Relaxed point defects in MnCo3Si6 (P-3m1)

Each is one defect in a periodic cell, named by the atoms that it adds and removes. Nearby atoms may have rearranged, and its site needn't be the most stable one. Unless it was free, the lattice is the bulk crystal's, which may come from another functional.

One Mn vacancy (Co21Mn6Si42), relaxed in r2SCAN:
69
Lattice="3.8044 0 -9.2895 1.9022 9.8841 0 7.6088 -6.5894 0" pbc="T T T"
Mn 5.689 3.258 -9.288
Mn 9.552 3.298 -9.285
Mn 7.584 6.624 -9.289
Si 7.622 -2.209 -8.469
Si 11.418 -2.179 -8.467
Si 9.494 1.093 -8.468
Si 7.609 4.393 -8.458
Si 5.654 1.066 -8.431
Si 11.468 4.363 -8.43
Si 5.705 7.751 -8.433
Co 9.511 -1.1 -7.753
Co 5.717 -1.105 -7.735
Co 3.806 2.208 -7.733
Co 7.604 2.195 -7.74
Co 11.404 2.191 -7.736
Co 5.707 5.495 -7.738
Co 9.514 5.488 -7.739
Si 9.498 -3.291 -6.885
Si 3.804 -0.001 -6.938
Si 7.619 0.008 -6.889
Si 11.415 -0.013 -6.887
Si 5.718 3.305 -6.885
Si 9.496 3.298 -6.879
Si 7.612 6.573 -6.887
Si 7.611 -4.394 -5.405
Si 5.7 -1.096 -5.41
Si 9.511 -1.098 -5.412
Si 3.807 2.19 -5.407
Si 7.611 2.199 -5.406
Si 11.416 2.203 -5.408
Si 5.708 5.492 -5.406
Co 3.803 0 -4.657
Co 5.707 -3.295 -4.645
Co 9.516 -3.3 -4.644
Co 7.606 -0.001 -4.648
Co 5.71 3.296 -4.642
Co 9.513 3.295 -4.633
Co 3.8 6.595 -4.646
Si 7.608 -2.197 -3.883
Si 1.899 1.092 -3.882
Si 5.704 1.096 -3.884
Si 9.508 1.104 -3.883
Si 3.804 4.393 -3.877
Si 7.615 4.391 -3.88
Si 5.705 7.689 -3.884
Si 5.704 -3.278 -2.403
Si 3.819 -0.004 -2.411
Si 7.598 -0.01 -2.405
Si 1.901 3.308 -2.403
Si 5.696 3.287 -2.4
Si 9.512 3.296 -2.351
Si 3.817 6.586 -2.404
Co 3.802 -2.194 -1.55
Co 7.608 -2.2 -1.552
Co 1.912 1.104 -1.553
Co 9.51 1.087 -1.557
Co 7.599 4.4 -1.555
Co 5.711 1.1 -1.549
Co 3.805 4.394 -1.537
Si 7.611 -4.456 -0.857
Si 1.848 -1.068 -0.86
Si 7.662 2.228 -0.858
Si 5.706 -1.098 -0.832
Si 3.821 2.202 -0.822
Si 1.898 5.474 -0.822
Si 5.693 5.504 -0.821
Mn 5.731 -3.329 -0.001
Mn 3.764 -0.004 -0.004
Mn 7.626 0.036 -0.001
